Relaxed point defects in Sc3ZrN (Pm-3m)

Each is one defect in a periodic cell, named by the atoms that it adds and removes. Nearby atoms may have rearranged, and its site needn't be the most stable one. Unless it was free, the lattice is the bulk crystal's, which may come from another functional.

One interstitial He atom (HeN12Sc36Zr12, net moment 0.7 μB), relaxed in r2SCAN with the lattice free:
61
Lattice="4.6085 4.6085 0.0023 -13.8265 0.0011 -0.0031 0.0055 0.0046 18.0864" pbc="T T T"
Zr -9.187 4.585 -0.001
Zr -4.585 4.591 0
Zr 0.025 4.585 0.005
N -11.491 2.28 2.239
Sc -9.186 2.284 2.241
N -6.889 2.286 2.24
Sc -4.59 2.287 2.217
N -2.269 2.291 2.215
Sc 0.03 2.282 2.229
Sc -6.885 4.591 2.242
Sc -2.277 4.589 2.229
Sc 2.336 4.578 2.219
Zr -4.521 0.039 4.391
Sc -2.33 2.23 4.426
Sc -11.484 2.283 4.498
Sc -6.886 2.293 4.499
Zr -9.186 4.593 4.485
Zr -4.576 4.591 4.486
He -1.031 3.525 5.577
Sc -6.942 0.062 6.832
N -2.333 2.226 6.812
Sc 0.111 2.225 6.835
N -11.482 2.273 6.782
Sc -9.199 2.31 6.779
N -6.896 2.296 6.783
Sc -4.563 2.29 6.776
Sc -6.859 4.578 6.78
Sc 2.339 4.605 6.778
Sc -2.269 2.29 9.034
Sc -11.471 2.286 9.061
Sc -6.883 2.306 9.062
Zr -9.179 4.591 9.068
Zr -4.578 4.598 9.069
Zr 0.022 4.581 9.072
N -11.487 2.291 11.3
Sc -9.181 2.291 11.312
N -6.878 2.291 11.301
Sc -4.569 2.286 11.3
N -2.273 2.286 11.299
Sc 0.03 2.292 11.297
Sc -6.877 4.596 11.313
Sc -2.267 4.59 11.297
Sc 2.335 4.599 11.302
Sc -11.491 2.293 13.549
Zr -9.185 4.596 13.533
Zr -4.573 4.592 13.534
Zr 0.034 4.593 13.532
Sc -6.876 2.286 13.55
Sc -2.27 2.289 13.551
N -11.489 2.29 15.809
Sc -9.184 2.289 15.806
N -6.879 2.288 15.81
Sc -4.575 2.288 15.814
N -2.271 2.289 15.807
Sc 0.034 2.29 15.812
Sc -6.88 4.593 15.807
Sc -2.27 4.593 15.812
Sc 2.337 4.593 15.816
Sc -11.485 2.286 18.069
Sc -6.883 2.292 18.07
Sc -2.268 2.291 18.068
